Crystal record: Ti10B3C3Si4 (P2/m)

This crystal was built from Ti5C3Si2 (R-3m; itself a constructed crystal) by replacing 50% of the C by B in an ordered pattern.

Method
r2SCAN: meta-GGA DFT (our DFT code), gave the structure
HSE06: hybrid DFT (our DFT code), at the r2SCAN geometry
PBEsol: plane-wave DFT (our DFT code), relaxed for itself

Computing times, on virtual CPUs of a shared AMD EPYC server
Method | k-points | One run
r2SCAN (our DFT code) | 10×6×2 | 2 min on 1 CPU
r2SCAN (VASP) | 10×6×2 | not given
PBEsol (our DFT code) | 10×6×2 | 82 s on 1 CPU
rMS-RPBEl (VASP) | 10×6×2 | not given
r2SCAN+D3(BJ)-ATM (our DFT code) | 10×6×2 | 1.8 min on 2 CPUs
HSE06 (our DFT code) | 10×6×2 | 62 s on 8 CPUs
One run is the wall time to compute the 20-atom cell from scratch, at fixed geometry with those k-points, plus any analysis of its bands, orbitals and charges, which differs between methods.

The formation energy's elemental references include diamond-cubic C. HSE06 tends to make a metal's bands too wide and its moments too large, so a GGA is often nearer to measurement. The density of states is a broadened average over interpolated bands, and can be 20% or more from the value at the Fermi level itself.

Structure
The crystal is monoclinic (P2/m). Its primitive cell in fractional coordinates:
a, b, c = 3.111, 5.408, 15.447 Å; α, β, γ = 96.72°, 90°, 90°
B 0.5 0 0.5
B 0 0.6384 0.9136
B 0 0.3616 0.0864
C 0 0.5 0.5
C 0.5 0.1374 0.9144
C 0.5 0.8626 0.0856
Si 0 0.9071 0.7074
Si 0.5 0.401 0.7095
Si 0 0.0929 0.2926
Si 0.5 0.599 0.2905
Ti 0 0 0
Ti 0.5 0.5 0
Ti 0 0.8004 0.4218
Ti 0.5 0.3128 0.4227
Ti 0 0.1996 0.5782
Ti 0.5 0.6872 0.5773
Ti 0 0.7262 0.1573
Ti 0.5 0.2118 0.1613
Ti 0 0.2738 0.8427
Ti 0.5 0.7882 0.8387

Properties
Method | Formation energy (eV/atom) | Volume per atom (Å³) | Density of states within 0.4 eV of E_F (states/eV per atom)
r2SCAN | −0.735 | 12.91 | 0.31
HSE06 | n/a | n/a | 0.24
PBEsol | −0.720 | 12.60 | 0.34

It has no band gap in r2SCAN, and the states at the Fermi level are mainly Ti d. It has none in HSE06 either.

Stability
At 0 K, the machine-learned potential PET-MAD-S 1.6 finds it unstable, with imaginary vibration in a supercell of 80 atoms (down to 29i cm⁻¹). Its r2SCAN energy of mixing from Ti5C3Si2 and Ti5B3Si2 in the R-3m structure is −12 meV/atom.